Relaxed structures from a DFT study of one Cr atom on free-standing monolayer 1H-WSe2 with one W vacancy

They can include metastable forms and reference structures, such as a clean host or a free molecule. Learned potentials proposed many of the starting structures, and made any amorphous part.

A slab (CrSe54W26, net moment 2 μB), relaxed in r2SCAN+rVV10:
81
Lattice="14.8463 8.5715 0 -14.8463 8.5715 0 0 0 17" pbc="T T F"
Se 1.826 16.074 5.981
Se 3.236 1.89 6.141
Se 4.929 4.754 6.143
Se -9.813 7.573 6.08
Se -6.57 7.589 6.135
Se 4.976 10.441 6.136
Se -8.262 10.463 6.122
Se -4.961 10.463 6.141
Se -1.656 10.479 6.146
Se 1.64 10.477 6.131
Se 3.366 13.262 6.087
Se 6.645 13.292 6.131
Se -4.925 4.727 6.178
Se -1.647 4.728 6.248
Se 1.641 4.797 6.154
Se -3.291 7.611 6.155
Se -0.004 7.617 6.163
Se 3.295 7.614 6.153
Se 6.601 7.596 6.155
Se 9.907 7.604 6.211
Se 8.282 10.451 6.184
Se -6.614 13.32 6.155
Se -3.335 13.314 6.169
Se -0.03 13.384 6.162
Se 11.585 10.435 6.294
Se -1.597 16.212 6.34
Se -0.003 1.819 6.376
W -11.491 8.475 7.718
W 1.747 14.262 7.732
W 1.602 2.932 7.829
W -6.584 5.694 7.819
W -3.326 5.739 7.849
W 3.297 5.713 7.827
W 6.576 5.69 7.82
W 8.222 8.541 7.847
W -8.227 8.552 7.784
W -4.949 8.564 7.811
W -1.652 8.581 7.824
W 1.649 8.587 7.813
W 4.951 8.553 7.816
W -9.916 11.408 7.788
W -6.623 11.403 7.805
W -3.317 11.403 7.819
W -0.003 11.441 7.801
W 3.318 11.396 7.79
W 6.607 11.404 7.817
W -4.979 14.247 7.849
W 4.984 14.253 7.767
W 0.031 5.738 7.855
W 9.892 11.425 7.883
W -1.739 14.297 7.859
W -1.661 2.861 7.974
W 11.505 8.522 7.954
Se 1.64 16.173 9.281
Se -9.873 7.582 9.434
Se -11.582 10.401 9.404
Se 3.338 13.306 9.438
Se 0.032 13.388 9.428
Se 4.933 4.722 9.48
Se -4.964 4.777 9.523
Se 1.664 4.787 9.532
Se -1.658 4.898 9.543
Se -6.601 7.611 9.472
Se 3.295 7.627 9.483
Se 6.567 7.584 9.499
Se 9.81 7.553 9.545
Se -3.309 7.657 9.498
Se 0.012 7.663 9.496
Se -8.277 10.448 9.46
Se -4.976 10.46 9.478
Se -1.642 10.494 9.482
Se 1.65 10.498 9.469
Se 4.948 10.459 9.477
Se 8.213 10.453 9.513
Se -6.639 13.288 9.49
Se -3.346 13.276 9.517
Se 6.599 13.318 9.47
Se 0.039 1.814 9.56
Se 11.463 10.423 9.607
Se -1.779 16.095 9.631
Cr -1.546 2.894 11.019

A slab (CrSe54W26, net moment 2 μB), relaxed in r2SCAN+rVV10:
81
Lattice="14.8463 8.5715 0 -14.8463 8.5715 0 0 0 17" pbc="T T F"
Se -3.298 1.903 6.834
Se 3.296 1.903 6.834
Se -8.247 4.761 6.835
Se -4.948 4.762 6.835
Se -1.647 4.764 6.829
Se 1.645 4.764 6.829
Se 4.946 4.762 6.834
Se 8.245 4.761 6.835
Se -9.898 7.615 6.829
Se -6.6 7.619 6.834
Se -3.3 7.618 6.834
Se -0.001 7.621 6.835
Se 3.298 7.619 6.834
Se 6.598 7.619 6.834
Se 9.896 7.615 6.829
Se -8.25 10.475 6.834
Se -4.949 10.476 6.834
Se -1.651 10.477 6.834
Se 1.649 10.477 6.834
Se 4.948 10.476 6.834
Se 8.248 10.475 6.834
Se -3.304 13.335 6.828
Se -0.001 13.335 6.833
Se 3.302 13.335 6.829
Se -0.001 1.858 6.884
Se -13.238 7.642 6.884
Se 13.235 7.642 6.883
Cr -0.001 -0.001 8.5
W -4.949 2.856 8.5
W -1.658 2.87 8.5
W 1.656 2.87 8.5
W 4.947 2.856 8.5
W -9.899 5.714 8.5
W -6.597 5.715 8.5
W -3.297 5.713 8.5
W -0.001 5.714 8.5
W 3.295 5.713 8.5
W 6.596 5.714 8.5
W 9.897 5.714 8.5
W -11.534 8.571 8.5
W -8.251 8.569 8.5
W -4.95 8.571 8.5
W -1.652 8.573 8.5
W 1.65 8.573 8.5
W 4.948 8.571 8.5
W 8.249 8.569 8.5
W 11.531 8.571 8.5
W -6.6 11.427 8.5
W -3.301 11.432 8.5
W -0.001 11.43 8.5
W 3.299 11.432 8.5
W 6.598 11.427 8.5
W -1.658 14.273 8.5
W 1.656 14.273 8.5
Se -0.001 1.858 10.116
Se -13.238 7.642 10.116
Se 13.235 7.641 10.116
Se -3.298 1.903 10.167
Se 3.296 1.903 10.167
Se -8.247 4.761 10.165
Se -4.948 4.761 10.166
Se -1.647 4.764 10.172
Se 1.645 4.764 10.171
Se 4.946 4.762 10.165
Se 8.245 4.761 10.165
Se -9.898 7.615 10.171
Se -6.6 7.619 10.166
Se -3.3 7.619 10.166
Se -0.001 7.621 10.165
Se 3.298 7.619 10.166
Se 6.598 7.619 10.165
Se 9.896 7.614 10.171
Se -8.25 10.475 10.166
Se -4.949 10.476 10.166
Se -1.651 10.477 10.166
Se 1.649 10.477 10.166
Se 4.947 10.476 10.166
Se 8.248 10.475 10.166
Se -3.304 13.335 10.171
Se -0.001 13.335 10.166
Se 3.302 13.335 10.171

A slab (Se54W26), relaxed in r2SCAN+rVV10:
80
Lattice="14.8463 8.5715 0 -14.8463 8.5715 0 0 0 17" pbc="T T F"
Se -0.001 1.942 6.844
Se -4.934 4.729 6.831
Se 4.932 4.729 6.831
Se -1.655 4.787 6.831
Se 1.653 4.787 6.831
Se -9.854 7.575 6.831
Se -6.584 7.583 6.831
Se -3.296 7.615 6.831
Se -0.001 7.624 6.832
Se 3.295 7.616 6.831
Se 6.582 7.583 6.831
Se 9.852 7.575 6.831
Se -8.266 10.445 6.831
Se -4.968 10.447 6.831
Se 4.966 10.447 6.831
Se 8.263 10.445 6.831
Se -1.65 10.472 6.831
Se 1.648 10.472 6.831
Se -6.624 13.297 6.832
Se -3.34 13.283 6.831
Se 3.338 13.283 6.831
Se 6.621 13.297 6.832
Se -1.703 16.137 6.844
Se 1.7 16.138 6.844
Se -11.59 10.429 6.858
Se 11.588 10.429 6.858
Se -0.001 13.359 6.858
W -1.609 2.889 8.5
W 1.606 2.889 8.5
W -6.58 5.679 8.5
W -3.307 5.716 8.5
W -0.001 5.726 8.5
W 3.305 5.716 8.5
W 6.578 5.679 8.5
W -11.522 8.484 8.5
W -8.224 8.542 8.5
W -4.95 8.549 8.5
W 4.948 8.549 8.5
W 8.222 8.542 8.5
W 11.519 8.485 8.5
W -1.649 8.571 8.5
W 1.647 8.571 8.5
W -9.916 11.396 8.5
W -6.62 11.395 8.5
W -3.318 11.387 8.5
W -0.001 11.426 8.5
W 3.316 11.387 8.5
W 6.618 11.395 8.5
W 9.914 11.396 8.5
W -4.98 14.246 8.5
W 4.978 14.246 8.5
W -1.72 14.272 8.5
W 1.717 14.272 8.5
Se -11.59 10.429 10.141
Se 11.588 10.429 10.141
Se -0.001 13.359 10.141
Se -0.001 1.942 10.156
Se -4.934 4.729 10.169
Se 4.932 4.729 10.169
Se -1.655 4.787 10.168
Se 1.653 4.787 10.168
Se -9.855 7.576 10.168
Se -6.584 7.583 10.169
Se -3.296 7.615 10.169
Se -0.001 7.624 10.168
Se 3.295 7.616 10.169
Se 6.582 7.583 10.169
Se 9.852 7.576 10.168
Se -8.265 10.445 10.169
Se -4.968 10.447 10.169
Se 4.966 10.447 10.169
Se 8.263 10.445 10.169
Se -1.65 10.472 10.169
Se 1.648 10.472 10.169
Se -6.623 13.297 10.168
Se -3.34 13.283 10.168
Se 3.338 13.283 10.168
Se 6.621 13.297 10.168
Se -1.703 16.137 10.156
Se 1.701 16.137 10.156
